Li4Hf2Se5S (Pm)

This crystal was built from Cu2HfS3 (P21/m; itself a constructed crystal) by replacing 83.3% of the S by Se in an ordered pattern, then replacing Cu by Li.

How was it computed?
Structure relaxed by PBEsol in the program GPAW. Also run on that structure: the hybrid HSE06 (VASP). Relaxed separately: the machine-learned potential PET-OMat-S.

Computing times, on virtual CPUs of a shared AMD EPYC server
Method | k-points | One run
PBEsol (GPAW) | 4×6×2 | 2.4 min on 2 CPUs
r2SCAN (VASP) | 4×6×2 | not given
HSE06 (VASP) | 2×4×1 | not given
HSEsol (VASP) | 2×4×1 | not given
PET-OMat-S | n/a | under 1 s on 1 CPU
One run is the wall time to compute the 12-atom cell from scratch, at fixed geometry with those k-points, plus any analysis of its bands, orbitals and charges, which differs between methods.

An atom moved by 1.6 Å as the cell relaxed, so its bonds may not be those that it was built with. The cell's proportions changed by 87% as it relaxed. The formation energy's elemental references include the S8 molecule. Optical values are for the mean permittivity over polarisations, from direct transitions, broadened by 0.1 eV or more, and lack excitons, local fields and phonons. They have a k-mesh of their own (6×8×4), which can leave them a few per cent off. For HSE06 they come from the transitions of PBEsol, all moved by the difference between the direct gaps, which can jump by a few tenths of an eV where that gap changes its k-point or its bands. The onset of absorption is not the band gap. In tests on known crystals, it was typically 23% too low in PBEsol and 8% too low in r2SCAN, but 9% too high with the hybrid HSE06.

What does the calculation predict?
Method | Band gap (eV) | Formation energy (eV/atom) | Volume per atom (Å³) | Onset of strong absorption (10 per μm), in eV
PBEsol | 0.84 | −1.345 | 19.58 | 2.23
HSE06 | 1.66 | n/a | n/a | 2.92
PET-OMat-S | n/a | −1.345 | 20.52 | n/a

In PBEsol the gap is direct; the valence edge is mainly Se p; the conduction edge is mainly Hf d.

What is known of its stability?
At 0 K, PET-OMat-S finds no imaginary vibration in a supercell of 48 atoms.

Where are the atoms?
The crystal is monoclinic (Pm). Its primitive cell in fractional coordinates:
a, b, c = 6.679, 3.765, 11.354 Å; α, β, γ = 90°, 124.62°, 90°
Se 0.0894 0.75 0.6713
Se 0.9039 0.25 0.3275
Se 0.4018 0.75 0.3229
Se 0.5918 0.25 0.6778
Se 0.2367 0.25 0.9997
S 0.7868 0.75 0.0064
Li 0.2251 0.75 0.4844
Li 0.7671 0.25 0.5129
Li 0.6024 0.75 0.1684
Li 0.4049 0.25 0.8312
Hf 0.9202 0.75 0.8204
Hf 0.0699 0.25 0.1771